Relaxed point defects in SnS2 (P-3m1)

Each is one defect in a periodic cell, named by the atoms that it adds and removes. Nearby atoms may have rearranged, and its site needn't be the most stable one. Unless it was free, the lattice is the bulk crystal's, which may come from another functional.

Cl in place of one S atom (ClS35Sn18, charge +1), relaxed in r2SCAN+rVV10:
54
Lattice="10.9821 0 0 5.491 9.5108 0 0 0 11.9296" pbc="T T T"
Sn 10.988 6.355 0.028
Sn 9.164 9.508 0.025
Sn 12.806 9.507 0.023
S 5.487 5.284 1.445
S 3.635 2.135 1.454
S 7.341 2.132 1.454
Cl 10.968 2.101 1.541
S 9.145 5.253 1.462
S 12.817 5.252 1.459
S 7.29 8.466 1.463
S 10.978 8.454 1.501
S 14.668 8.464 1.457
S 1.84 1.067 4.503
S 5.505 1.071 4.501
S 9.165 1.066 4.504
S 3.674 4.238 4.506
S 7.334 4.237 4.507
S 10.994 4.234 4.501
S 5.502 7.406 4.507
S 9.161 7.404 4.498
S 12.831 7.406 4.495
Sn 0.004 0.002 5.97
Sn 3.664 0.003 5.961
Sn 7.326 0.001 5.964
Sn 1.835 3.175 5.967
Sn 5.496 3.174 5.97
Sn 9.156 3.173 5.969
Sn 3.663 6.345 5.969
Sn 7.326 6.345 5.968
Sn 10.989 6.345 5.958
S 3.655 2.106 7.43
S 7.318 2.105 7.431
S 10.979 2.111 7.43
S 5.485 5.282 7.43
S 9.154 5.284 7.429
S 12.803 5.282 7.431
S 7.321 8.454 7.432
S 10.977 8.451 7.423
S 14.636 8.454 7.434
S 3.702 4.256 10.404
S 7.306 4.262 10.41
S 5.508 7.369 10.408
S 1.812 1.084 10.502
S 5.503 1.062 10.477
S 9.195 1.085 10.503
S 10.993 4.201 10.505
S 9.17 7.407 10.479
S 12.82 7.408 10.475
Sn 1.932 3.232 11.846
Sn 5.498 3.179 11.913
Sn 9.066 3.228 11.854
Sn 3.668 6.347 11.915
Sn 7.327 6.348 11.923
Sn 5.497 9.411 11.853

Cl in place of one S atom (ClS35Sn18, charge -1), relaxed in r2SCAN+rVV10:
54
Lattice="10.9821 0 0 5.491 9.5108 0 0 0 11.9296" pbc="T T T"
Sn 7.316 0.013 0.023
Sn 5.497 3.161 0.005
Sn 10.96 6.343 0.003
Sn 14.639 6.343 0.027
Sn 9.096 3.2 0.098
S 3.604 2.126 1.413
S 7.294 8.458 1.418
S 10.969 8.453 1.449
S 12.808 5.245 1.456
S 5.469 5.269 1.474
S 14.637 8.444 1.481
S 7.142 2.031 1.551
Cl 11.21 1.984 1.633
S 9.138 5.501 1.558
S 5.482 1.067 4.539
S 9.165 1.068 4.517
S 3.666 4.217 4.508
S 7.343 4.232 4.527
S 10.992 4.237 4.535
S 5.511 7.411 4.522
S 12.806 7.416 4.508
S 1.855 1.061 4.555
S 9.154 7.421 4.551
Sn 0.003 0.003 5.991
Sn 1.837 3.172 6.001
Sn 5.491 3.173 5.99
Sn 9.156 3.165 5.995
Sn 3.657 6.331 5.962
Sn 7.323 6.339 5.995
Sn 10.989 6.344 6
Sn 9.16 9.509 6.04
Sn 12.813 9.508 5.986
S 5.488 5.275 7.446
S 14.645 8.432 7.437
S 3.657 2.116 7.481
S 7.318 2.098 7.455
S 10.973 2.109 7.461
S 9.149 5.27 7.462
S 12.815 5.275 7.459
S 7.299 8.441 7.471
S 10.998 8.436 7.482
S 1.818 1.086 10.44
S 5.492 1.064 10.449
S 3.721 4.269 10.422
S 5.491 7.345 10.426
S 9.158 7.414 10.426
S 9.146 0.984 10.469
S 7.271 4.237 10.464
S 11.069 4.273 10.453
S 12.825 7.411 10.495
Sn 1.904 3.228 11.804
Sn 5.469 9.422 11.829
Sn 7.335 6.333 11.925
Sn 9.15 9.506 11.894

Cl in place of one S atom (ClS35Sn18, atomic moments summing to 0.6 μB), loosely relaxed in r2SCAN+rVV10:
54
Lattice="10.9821 0 0 5.491 9.5108 0 0 0 11.9296" pbc="T T T"
Sn 3.668 0.01 0.019
Sn 7.316 0.008 0.007
Sn 7.334 6.342 0.005
Sn 10.991 6.348 0.015
S 14.658 8.451 1.442
S 3.687 2.143 1.476
S 7.328 2.127 1.457
S 9.142 5.246 1.474
S 5.489 5.279 1.451
S 12.845 5.275 1.474
S 7.286 8.45 1.472
S 11.009 8.465 1.488
Cl 10.943 2.096 1.567
S 1.847 1.069 4.506
S 5.495 1.079 4.502
S 9.16 1.072 4.504
S 3.669 4.234 4.507
S 7.323 4.232 4.494
S 11 4.232 4.499
S 5.503 7.407 4.504
S 9.16 7.413 4.492
S 12.821 7.409 4.524
Sn 0.005 0.005 5.964
Sn 3.671 0.004 5.967
Sn 7.321 0.015 5.973
Sn 1.837 3.176 5.973
Sn 5.497 3.175 5.976
Sn 9.153 3.182 5.963
Sn 3.673 6.335 5.974
Sn 7.333 6.337 5.959
Sn 10.972 6.34 5.966
S 3.656 2.106 7.439
S 7.33 2.115 7.441
S 10.978 2.113 7.425
S 5.505 5.279 7.437
S 9.15 5.278 7.442
S 12.799 5.288 7.433
S 7.325 8.446 7.421
S 10.981 8.446 7.433
S 14.641 8.449 7.427
S 3.718 4.259 10.389
S 7.293 4.258 10.41
S 5.497 7.364 10.425
S 1.787 1.064 10.472
S 5.519 1.08 10.46
S 9.18 1.079 10.488
S 10.958 4.191 10.483
S 9.146 7.406 10.471
S 12.846 7.427 10.467
Sn 1.934 3.227 11.848
Sn 5.495 3.179 11.912
Sn 9.062 3.222 11.854
Sn 3.664 6.332 11.915
Sn 5.497 9.421 11.856

Cl in place of one S atom (ClS35Sn18, charge +1), relaxed in HSE06:
54
Lattice="10.9821 0 0 5.491 9.5108 0 0 0 11.9296" pbc="T T T"
Sn 3.675 0.005 0.025
Sn 7.32 0.006 0.023
Sn 10.987 6.352 0.027
S 3.638 2.135 1.438
S 7.336 2.132 1.441
S 5.486 5.279 1.423
S 9.143 5.251 1.44
S 12.817 5.254 1.436
S 7.291 8.463 1.434
S 14.662 8.459 1.436
Cl 10.965 2.102 1.513
S 10.982 8.455 1.472
S 1.845 1.067 4.524
S 5.503 1.073 4.519
S 9.165 1.069 4.527
S 3.675 4.234 4.527
S 7.335 4.236 4.527
S 10.996 4.235 4.523
S 5.508 7.409 4.529
S 9.161 7.408 4.52
S 12.829 7.407 4.529
Sn 0.004 0.006 5.968
Sn 3.667 0.005 5.961
Sn 7.323 0.01 5.964
Sn 1.834 3.173 5.966
Sn 5.497 3.172 5.968
Sn 9.156 3.175 5.968
Sn 3.669 6.341 5.967
Sn 7.327 6.341 5.967
Sn 10.981 6.341 5.961
S 3.654 2.108 7.408
S 7.318 2.112 7.412
S 10.977 2.112 7.408
S 5.488 5.277 7.409
S 9.146 5.279 7.411
S 12.804 5.282 7.404
S 10.978 8.448 7.4
S 7.32 8.451 7.405
S 14.633 8.451 7.405
S 3.714 4.259 10.421
S 7.295 4.263 10.422
S 5.51 7.363 10.425
S 1.805 1.085 10.532
S 5.507 1.064 10.498
S 9.202 1.09 10.525
S 10.992 4.192 10.536
S 9.169 7.413 10.507
S 12.823 7.414 10.505
Sn 1.945 3.235 11.846
Sn 5.499 3.175 11.917
Sn 9.052 3.229 11.853
Sn 3.67 6.345 11.917
Sn 7.326 6.343 11.923
Sn 5.492 9.403 11.853

Cl in place of one S atom (ClS35Sn18, atomic moments summing to 0.7 μB), relaxed in HSE06:
54
Lattice="10.9821 0 0 5.491 9.5108 0 0 0 11.9296" pbc="T T T"
Sn 3.673 0.009 0.021
Sn 10.992 6.344 0.021
Sn 7.333 6.352 0.008
S 7.357 2.128 1.42
S 5.5 5.288 1.427
S 14.671 8.476 1.426
S 3.728 2.119 1.465
S 9.126 5.248 1.451
S 12.853 5.346 1.462
S 7.28 8.46 1.45
S 10.997 8.461 1.464
Cl 10.865 2.043 1.555
S 1.845 1.068 4.518
S 5.509 1.065 4.534
S 9.156 1.064 4.528
S 3.674 4.241 4.535
S 7.331 4.235 4.523
S 10.997 4.24 4.521
S 5.496 7.409 4.522
S 9.17 7.41 4.512
S 12.826 7.413 4.526
Sn 0.005 0.005 5.961
Sn 3.662 0.002 5.962
Sn 7.327 0 5.979
Sn 1.832 3.172 5.965
Sn 5.496 3.172 5.972
Sn 9.157 3.172 5.961
Sn 7.329 6.348 5.952
Sn 10.988 6.348 5.962
Sn 14.642 6.35 5.972
S 3.651 2.105 7.409
S 7.322 2.11 7.413
S 10.977 2.109 7.404
S 5.49 5.285 7.4
S 9.149 5.282 7.396
S 12.801 5.278 7.41
S 7.317 8.449 7.4
S 10.97 8.451 7.41
S 14.647 8.455 7.416
S 3.73 4.268 10.437
S 7.294 4.266 10.437
S 5.512 7.359 10.432
S 1.789 1.015 10.506
S 5.521 1.071 10.479
S 9.192 1.084 10.515
S 10.925 4.214 10.501
S 9.155 7.402 10.505
S 12.836 7.407 10.479
Sn 9.067 3.233 11.847
Sn 5.498 9.407 11.849
Sn 1.931 3.23 11.875
Sn 5.5 3.172 11.922
Sn 3.669 6.353 11.921
Sn 12.808 9.504 11.928

Cl in place of one S atom (ClS35Sn18, charge -1), relaxed in HSE06:
54
Lattice="10.9821 0 0 5.491 9.5108 0 0 0 11.9296" pbc="T T T"
Sn 7.311 0.017 0.029
Sn 5.505 3.16 0.011
Sn 7.338 6.325 0.002
Sn 10.956 6.342 0.014
Sn 14.637 6.342 0.028
Sn 9.102 3.191 0.095
S 3.597 2.135 1.391
S 7.275 8.465 1.392
S 10.964 8.457 1.434
S 7.099 2.009 1.541
S 5.469 5.274 1.457
S 12.814 5.252 1.451
S 9.133 5.554 1.546
S 14.647 8.446 1.468
Cl 11.252 1.952 1.625
S 9.167 1.067 4.539
S 3.669 4.218 4.536
S 7.34 4.234 4.542
S 10.992 4.235 4.548
S 5.517 7.41 4.533
S 12.808 7.41 4.532
S 1.855 1.055 4.571
S 5.482 1.059 4.562
S 9.157 7.422 4.566
Sn 7.325 0 5.982
Sn 1.832 3.168 5.995
Sn 5.497 3.171 5.986
Sn 9.155 3.17 5.989
Sn 3.667 6.34 5.955
Sn 7.326 6.341 5.989
Sn 10.982 6.342 5.992
Sn 5.495 9.51 5.988
Sn 9.156 9.506 6.033
S 3.657 2.12 7.446
S 7.32 2.102 7.429
S 10.969 2.107 7.433
S 5.485 5.279 7.414
S 9.146 5.272 7.436
S 12.821 5.285 7.416
S 7.301 8.441 7.449
S 10.997 8.439 7.448
S 14.64 8.435 7.412
S 9.153 0.915 10.477
S 1.806 1.083 10.48
S 5.48 1.06 10.469
S 3.728 4.263 10.453
S 7.248 4.252 10.48
S 11.117 4.306 10.465
S 5.5 7.338 10.46
S 9.151 7.418 10.455
S 12.816 7.411 10.531
Sn 1.903 3.24 11.813
Sn 5.464 9.416 11.838
Sn 9.149 9.509 11.905

One interstitial H atom (HS36Sn18, charge +1), loosely relaxed in r2SCAN+rVV10:
55
Lattice="10.9821 0 0 5.491 9.5108 0 0 0 11.9296" pbc="T T T"
Sn 9.093 3.157 0.039
Sn 10.979 6.328 0.022
Sn 5.459 9.443 0.036
Sn 9.152 9.491 0.019
Sn 12.794 9.481 0.013
S 3.634 2.136 1.429
S 12.832 5.225 1.434
S 5.482 5.265 1.437
S 7.279 2.085 1.488
S 9.142 5.263 1.484
S 7.31 8.432 1.48
S 10.97 8.433 1.49
S 14.614 8.408 1.495
S 10.905 2.052 1.566
H 10.167 1.63 2.69
S 1.871 1.059 4.486
S 5.524 1.05 4.491
S 9.207 1.067 4.475
S 3.701 4.229 4.49
S 7.362 4.231 4.496
S 11.021 4.229 4.486
S 5.529 7.397 4.489
S 9.191 7.395 4.496
S 12.845 7.396 4.48
Sn 3.69 6.338 5.95
Sn 1.865 3.168 5.953
Sn 5.522 3.165 5.952
Sn 9.189 3.177 5.957
Sn 7.352 6.341 5.959
Sn 11.014 6.335 5.958
Sn 5.537 9.501 5.954
Sn 9.177 9.501 5.961
Sn 12.813 9.483 5.956
S 3.683 2.099 7.418
S 7.355 2.086 7.399
S 11.006 2.1 7.41
S 5.515 5.275 7.415
S 9.178 5.274 7.423
S 12.835 5.273 7.42
S 7.344 8.447 7.432
S 10.997 8.44 7.428
S 14.661 8.46 7.401
S 7.351 4.22 10.449
S 3.758 4.274 10.356
S 5.492 1.043 10.467
S 9.158 1.049 10.515
S 1.782 1.067 10.528
S 10.981 4.161 10.529
S 5.511 7.402 10.451
S 9.164 7.389 10.472
S 12.81 7.38 10.463
Sn 2.007 3.258 11.768
Sn 5.519 3.16 11.904
Sn 7.33 6.328 11.927
Sn 3.674 6.351 11.908

One interstitial H atom (HS36Sn18, charge -1), loosely relaxed in r2SCAN+rVV10:
55
Lattice="10.9821 0 0 5.491 9.5108 0 0 0 11.9296" pbc="T T T"
Sn 5.498 3.154 0.01
Sn 3.666 6.342 0.015
Sn 12.813 9.505 0.01
S 3.636 2.098 1.438
S 7.338 8.445 1.437
S 7.221 2.059 1.491
S 5.495 5.268 1.468
S 12.828 5.27 1.46
S 9.171 5.414 1.495
S 10.978 8.448 1.451
S 14.634 8.431 1.48
S 11.134 2.043 1.567
H 1.214 1.355 2.13
S 5.49 1.054 4.514
S 9.179 1.057 4.508
S 3.668 4.215 4.497
S 7.348 4.228 4.51
S 11 4.23 4.523
S 5.52 7.408 4.499
S 9.158 7.412 4.535
S 12.81 7.402 4.487
S 1.854 1.056 4.555
Sn 3.671 6.336 5.943
Sn 1.846 3.172 6.003
Sn 5.502 3.164 5.967
Sn 9.163 3.164 5.979
Sn 7.329 6.337 5.982
Sn 10.999 6.337 5.988
Sn 5.5 9.499 5.994
Sn 9.176 9.499 6.023
Sn 12.825 9.499 5.963
S 7.33 2.094 7.433
S 5.498 5.269 7.428
S 9.156 5.27 7.447
S 12.841 5.279 7.449
S 14.653 8.429 7.432
S 3.678 2.111 7.464
S 10.979 2.103 7.453
S 7.32 8.438 7.466
S 11.012 8.434 7.465
S 9.145 0.935 10.419
S 1.859 1.076 10.435
S 5.498 1.062 10.443
S 7.288 4.238 10.433
S 11.102 4.297 10.408
S 5.496 7.367 10.447
S 9.17 7.401 10.424
S 3.708 4.247 10.45
S 12.826 7.403 10.472
Sn 1.863 3.205 11.862
Sn 9.106 3.183 11.866
Sn 7.346 6.336 11.923
Sn 10.986 6.341 11.919
Sn 5.479 9.47 11.875
Sn 9.165 9.501 11.89

One interstitial H atom (HS36Sn18, atomic moments summing to 0.6 μB), loosely relaxed in r2SCAN+rVV10:
55
Lattice="10.9821 0 0 5.491 9.5108 0 0 0 11.9296" pbc="T T T"
Sn 3.663 0.001 0.019
Sn 9.126 3.179 0
Sn 7.339 6.335 0.02
Sn 10.997 6.321 0.021
S 3.723 2.118 1.456
S 7.327 2.098 1.466
S 5.495 5.269 1.456
S 9.142 5.253 1.494
S 12.859 5.306 1.459
S 7.303 8.437 1.492
S 10.994 8.444 1.467
S 14.646 8.443 1.464
S 10.92 2.058 1.575
H 10.062 1.558 2.549
S 5.524 1.045 4.51
S 1.856 1.055 4.488
S 9.168 1.052 4.524
S 3.695 4.226 4.501
S 7.352 4.216 4.489
S 11.011 4.218 4.494
S 5.512 7.401 4.488
S 9.191 7.397 4.487
S 12.837 7.405 4.506
Sn 7.346 6.331 5.94
Sn 1.855 3.159 5.958
Sn 5.518 3.157 5.965
Sn 9.172 3.173 5.977
Sn 3.681 6.334 5.962
Sn 11.004 6.328 5.96
Sn 5.524 9.494 5.971
Sn 9.17 9.5 5.96
Sn 12.811 9.486 6.006
S 3.67 2.095 7.428
S 7.341 2.097 7.443
S 10.997 2.095 7.424
S 5.511 5.271 7.417
S 9.165 5.278 7.425
S 12.822 5.263 7.427
S 7.344 8.427 7.425
S 10.976 8.427 7.445
S 14.666 8.439 7.438
S 3.761 4.273 10.375
S 1.804 0.986 10.454
S 5.514 1.059 10.451
S 9.18 1.061 10.486
S 7.341 4.236 10.456
S 10.916 4.225 10.459
S 5.517 7.39 10.457
S 9.169 7.396 10.49
S 12.836 7.397 10.454
Sn 1.976 3.238 11.777
Sn 5.523 3.162 11.914
Sn 3.68 6.35 11.917
Sn 5.499 9.463 11.927
Sn 12.813 9.498 11.916

One interstitial N atom (NS36Sn18, charge -3), loosely relaxed in r2SCAN+rVV10:
55
Lattice="10.9821 0 0 5.491 9.5108 0 0 0 11.9296" pbc="T T T"
Sn 5.558 9.495 0.033
Sn 12.87 9.484 0.02
S 3.732 2.107 1.422
S 7.301 2.098 1.449
S 5.512 5.233 1.437
S 12.878 5.25 1.412
S 11.133 2.174 1.458
S 9.239 5.274 1.462
S 14.654 8.33 1.46
S 7.447 8.423 1.498
S 11.03 8.417 1.453
N 9.325 1.015 3.07
S 1.817 1.063 4.493
S 5.465 1.057 4.458
S 3.656 4.223 4.486
S 7.33 4.235 4.479
S 10.995 4.225 4.494
S 5.516 7.41 4.489
S 9.162 7.394 4.478
S 12.807 7.377 4.467
S 9.184 1.044 4.584
Sn 3.658 0.008 5.915
Sn 5.505 3.152 5.939
Sn 3.67 6.337 5.947
Sn 7.313 6.317 5.915
Sn 11.009 6.313 5.923
Sn 1.831 3.149 5.975
Sn 12.76 9.47 6.047
Sn 9.16 3.206 6.086
Sn 5.531 9.475 6.097
S 3.677 2.078 7.431
S 5.517 5.261 7.413
S 9.155 5.319 7.439
S 12.818 5.264 7.43
S 7.363 8.405 7.436
S 10.942 8.397 7.431
S 7.27 2.123 7.499
S 11.049 2.115 7.537
S 14.653 8.366 7.51
S 1.933 1.03 10.407
S 5.555 1.018 10.439
S 3.735 4.215 10.412
S 7.367 4.222 10.435
S 11.049 4.248 10.403
S 5.543 7.369 10.431
S 9.221 7.391 10.445
S 12.843 7.404 10.431
S 9.159 1.031 10.459
Sn 1.891 3.145 11.856
Sn 5.56 3.143 11.884
Sn 9.218 3.152 11.928
Sn 3.716 6.324 11.877
Sn 7.37 6.326 11.928
Sn 11.044 6.318 11.898
Sn 9.206 9.498 11.909

One interstitial N atom (NS36Sn18, charge -1), relaxed in r2SCAN+rVV10:
55
Lattice="10.9821 0 0 5.491 9.5108 0 0 0 11.9296" pbc="T T T"
Sn 3.604 0.011 0.034
Sn 7.321 6.336 0.036
Sn 10.965 6.291 0.035
Sn 1.925 3.224 0.077
N 10.294 1.716 0.973
S 7.265 2.067 1.395
S 9.151 5.168 1.439
S 5.481 5.279 1.437
S 14.575 8.419 1.388
S 7.221 8.502 1.438
S 3.784 2.12 1.494
S 12.874 5.388 1.494
S 10.927 8.425 1.458
S 11.463 2.383 1.888
S 5.536 1.063 4.528
S 9.212 1.092 4.518
S 3.697 4.251 4.515
S 7.365 4.257 4.52
S 5.534 7.425 4.517
S 9.19 7.421 4.543
S 12.846 7.433 4.525
S 1.903 1.067 4.558
S 11.027 4.292 4.556
Sn 0.039 0.014 5.995
Sn 3.697 0.015 6.022
Sn 7.361 0.021 5.985
Sn 1.868 3.191 6.004
Sn 5.522 3.185 5.968
Sn 9.187 3.195 5.991
Sn 3.69 6.362 5.972
Sn 7.354 6.364 5.994
Sn 11.018 6.367 6.02
S 7.335 2.134 7.436
S 5.509 5.293 7.433
S 14.666 8.457 7.441
S 3.693 2.139 7.464
S 11.002 2.122 7.458
S 9.165 5.292 7.468
S 12.856 5.293 7.464
S 7.337 8.461 7.478
S 11.01 8.467 7.472
S 8.971 0.951 10.26
S 5.414 1.025 10.43
S 7.297 4.243 10.415
S 5.492 7.369 10.42
S 12.746 7.352 10.429
S 1.809 1.111 10.517
S 3.665 4.227 10.46
S 11.015 4.184 10.52
S 9.135 7.389 10.503
Sn 10.847 0.004 11.781
Sn 9.087 3.05 11.781
Sn 5.506 3.142 11.903
Sn 14.623 6.361 11.898
Sn 12.743 9.472 11.864

One interstitial N atom (NS36Sn18, charge +1), loosely relaxed in r2SCAN+rVV10:
55
Lattice="10.9821 0 0 5.491 9.5108 0 0 0 11.9296" pbc="T T T"
Sn 7.344 6.327 0.015
Sn 12.781 9.494 0.035
Sn 9.184 3.105 0.109
N 10.816 1.821 1.107
S 3.455 2.186 1.328
S 12.842 5.153 1.289
S 5.472 5.268 1.437
S 7.274 8.455 1.436
S 7.28 2.088 1.523
S 9.218 5.257 1.495
S 10.938 8.443 1.47
S 14.6 8.41 1.47
S 11.958 2.019 2.153
S 5.448 1.069 4.519
S 9.149 1.082 4.524
S 3.62 4.242 4.521
S 7.311 4.244 4.51
S 5.464 7.438 4.522
S 9.137 7.434 4.538
S 12.783 7.409 4.522
S 1.806 1.071 4.61
S 10.957 4.26 4.552
Sn 7.292 0.015 5.972
Sn 10.923 0.002 6.038
Sn 5.46 3.189 5.964
Sn 9.116 3.189 6.002
Sn 12.772 3.204 6.033
Sn 7.29 6.358 5.965
Sn 10.951 6.356 6.006
Sn 14.612 6.354 5.977
Sn 9.159 9.504 6.045
S 7.269 2.118 7.437
S 5.466 5.297 7.425
S 3.629 2.127 7.459
S 10.927 2.121 7.478
S 9.101 5.303 7.451
S 12.782 5.299 7.474
S 7.285 8.457 7.46
S 10.97 8.459 7.477
S 14.583 8.453 7.462
S 3.867 4.333 10.252
S 1.812 1.042 10.389
S 10.934 4.21 10.415
S 5.513 7.396 10.427
S 12.802 7.421 10.44
S 5.47 1.077 10.498
S 9.09 1.063 10.483
S 7.42 4.215 10.497
S 9.157 7.391 10.46
Sn 2.017 3.307 11.405
Sn 5.581 3.2 11.899
Sn 10.99 6.343 11.912
Sn 14.654 6.38 11.88
Sn 9.115 9.491 11.915
Sn 16.4 9.462 11.858

One interstitial N atom (NS36Sn18, charge +3), loosely relaxed in r2SCAN+rVV10:
55
Lattice="10.9821 0 0 5.491 9.5108 0 0 0 11.9296" pbc="T T T"
Sn 10.994 6.263 0.024
Sn 5.506 9.345 0.023
Sn 9.172 9.419 0.034
Sn 12.809 9.418 0.03
N 10.99 1.664 1.412
S 3.624 2.058 1.447
S 7.361 2.057 1.446
S 9.162 5.115 1.43
S 12.804 5.118 1.434
S 5.489 5.194 1.433
S 7.331 8.354 1.495
S 10.981 8.364 1.498
S 14.639 8.362 1.491
S 10.967 2.012 2.862
S 9.197 1.124 4.331
S 1.708 1.172 4.295
S 3.63 4.287 4.434
S 7.31 4.281 4.43
S 5.463 1.063 4.482
S 10.965 4.406 4.468
S 5.467 7.467 4.458
S 9.139 7.477 4.502
S 12.774 7.478 4.512
Sn 10.937 0.028 5.938
Sn 5.459 3.223 5.874
Sn 9.124 3.27 5.901
Sn 12.774 3.284 5.906
Sn 7.282 6.384 5.918
Sn 14.618 6.383 5.926
Sn 10.952 6.412 6.023
Sn 9.203 9.492 6.024
Sn 12.706 9.501 6.024
S 3.57 2.131 7.326
S 7.321 2.14 7.335
S 10.943 2.161 7.323
S 5.453 5.304 7.374
S 9.097 5.322 7.41
S 12.79 5.319 7.426
S 7.276 8.533 7.374
S 14.609 8.521 7.391
S 10.946 8.48 7.525
S 3.739 4.192 10.363
S 7.276 4.198 10.367
S 5.508 7.327 10.438
S 1.801 0.981 10.525
S 5.509 0.986 10.479
S 9.22 0.98 10.523
S 10.997 4.082 10.501
S 9.172 7.32 10.484
S 12.829 7.322 10.477
Sn 9.008 3.149 11.755
Sn 1.996 3.154 11.757
Sn 5.5 3.092 11.906
Sn 3.676 6.271 11.913
Sn 7.323 6.27 11.916

One interstitial N atom (NS36Sn18, atomic moments summing to 0.7 μB), loosely relaxed in r2SCAN+rVV10:
55
Lattice="10.9821 0 0 5.491 9.5108 0 0 0 11.9296" pbc="T T T"
Sn 7.319 6.337 0.038
Sn 10.958 6.298 0.032
Sn 9.107 9.508 0.027
N 10.401 1.773 0.995
S 3.723 2.147 1.443
S 7.254 2.07 1.425
S 5.477 5.276 1.431
S 12.869 5.307 1.445
S 14.575 8.417 1.415
S 9.152 5.177 1.456
S 10.934 8.424 1.465
S 7.236 8.503 1.453
S 11.502 2.414 1.952
S 5.516 1.067 4.52
S 9.201 1.089 4.519
S 3.681 4.244 4.522
S 7.358 4.25 4.519
S 5.525 7.423 4.52
S 9.18 7.417 4.545
S 12.836 7.418 4.522
S 1.887 1.066 4.563
S 11.013 4.282 4.566
Sn 0.027 0.011 6
Sn 3.691 0.01 6.019
Sn 7.346 0.016 5.974
Sn 1.853 3.186 6.015
Sn 5.514 3.184 5.969
Sn 9.173 3.191 6
Sn 3.682 6.357 5.975
Sn 7.343 6.356 5.992
Sn 11.007 6.366 6.021
S 7.325 2.12 7.437
S 5.501 5.288 7.437
S 14.652 8.458 7.439
S 3.685 2.131 7.462
S 10.988 2.117 7.465
S 9.157 5.293 7.47
S 12.841 5.293 7.466
S 7.333 8.458 7.472
S 11.002 8.467 7.469
S 9.021 0.983 10.322
S 5.43 1.028 10.436
S 7.309 4.249 10.413
S 3.72 4.258 10.382
S 5.502 7.373 10.414
S 12.759 7.356 10.44
S 1.8 1.107 10.512
S 11.007 4.162 10.526
S 9.136 7.385 10.498
Sn 9.052 3.078 11.826
Sn 16.354 9.474 11.815
Sn 1.984 3.247 11.853
Sn 5.517 3.154 11.886
Sn 14.642 6.363 11.886
Sn 12.748 9.474 11.879

One interstitial N atom (NS36Sn18, charge +2, atomic moments summing to 0.7 μB), loosely relaxed in r2SCAN+rVV10:
55
Lattice="10.9821 0 0 5.491 9.5108 0 0 0 11.9296" pbc="T T T"
Sn 7.246 6.301 0.01
Sn 10.892 6.29 0.03
Sn 9.057 9.459 0.025
Sn 12.705 9.451 0.018
N 10.551 1.869 1.173
S 3.499 2.105 1.418
S 12.724 5.145 1.421
S 5.401 5.233 1.445
S 7.213 2.057 1.485
S 9.083 5.179 1.475
S 7.19 8.45 1.468
S 10.881 8.398 1.489
S 14.547 8.392 1.473
S 10.851 1.978 2.68
S 9.371 1.161 4.189
S 7.394 4.247 4.45
S 5.569 7.415 4.446
S 5.589 1.028 4.522
S 2.019 1.054 4.489
S 3.736 4.244 4.462
S 11.104 4.33 4.484
S 9.245 7.421 4.533
S 12.863 7.456 4.517
Sn 0.136 0.001 5.884
Sn 5.56 3.182 5.922
Sn 9.245 3.239 5.877
Sn 3.733 6.353 5.916
Sn 7.388 6.351 5.938
Sn 1.937 3.193 5.957
Sn 11.038 6.357 6.02
Sn 9.222 9.503 6.035
Sn 12.74 9.441 6.083
S 7.45 2.106 7.332
S 11.023 2.107 7.323
S 14.724 8.526 7.33
S 3.737 2.127 7.44
S 5.549 5.289 7.383
S 9.191 5.259 7.422
S 12.887 5.291 7.425
S 7.349 8.45 7.433
S 10.998 8.428 7.545
S 3.687 4.242 10.362
S 7.252 4.203 10.444
S 5.428 7.35 10.439
S 1.706 1.032 10.479
S 5.401 1.013 10.479
S 9.047 1.003 10.454
S 10.892 4.129 10.496
S 12.732 7.344 10.481
S 9.079 7.355 10.484
Sn 1.904 3.21 11.7
Sn 5.436 3.127 11.915
Sn 9.004 3.097 11.904
Sn 14.574 6.313 11.916
Sn 16.338 9.428 11.879

One interstitial Zn atom (S36Sn18Zn, charge +2), loosely relaxed in r2SCAN+rVV10:
55
Lattice="10.9821 0 0 5.491 9.5108 0 0 0 11.9296" pbc="T T T"
S 3.613 2.091 1.377
S 11.027 2.079 1.377
S 7.313 2.153 1.363
S 12.814 5.249 1.388
S 5.515 5.265 1.36
S 9.12 5.269 1.364
S 7.313 8.51 1.382
S 10.949 8.472 1.368
S 14.669 8.471 1.372
Zn 1.831 1.059 2.517
S 5.47 1.046 4.542
S 7.322 4.227 4.506
S 9.155 7.444 4.545
S 9.179 1.044 4.553
S 3.64 4.216 4.552
S 11.018 4.216 4.553
S 5.497 7.437 4.562
S 12.814 7.407 4.551
S 1.836 1.064 4.714
Sn 7.312 0.01 6
Sn 5.494 3.167 5.983
Sn 9.139 3.175 5.984
Sn 3.66 6.336 5.998
Sn 7.325 6.326 5.982
Sn 10.967 6.339 5.992
Sn 12.81 3.255 6.114
Sn 9.225 9.474 6.109
Sn 16.395 9.475 6.117
S 5.481 5.275 7.446
S 3.656 2.114 7.487
S 7.31 2.109 7.455
S 10.959 2.122 7.484
S 9.144 5.275 7.456
S 12.793 5.335 7.515
S 7.314 8.434 7.477
S 11.013 8.419 7.517
S 14.588 8.425 7.513
S 1.839 1.074 10.335
S 7.335 4.245 10.265
S 5.506 1.084 10.373
S 9.161 1.096 10.371
S 3.693 4.234 10.369
S 10.972 4.233 10.374
S 5.516 7.389 10.369
S 9.158 7.39 10.38
S 12.829 7.416 10.412
Sn 3.678 0.003 11.764
Sn 5.563 3.216 11.755
Sn 9.094 3.213 11.767
Sn 12.821 3.2 11.766
Sn 7.326 6.28 11.767
Sn 16.463 9.504 11.757
Sn 7.329 0.013 11.871
Sn 3.661 6.343 11.872
Sn 10.999 6.343 11.874
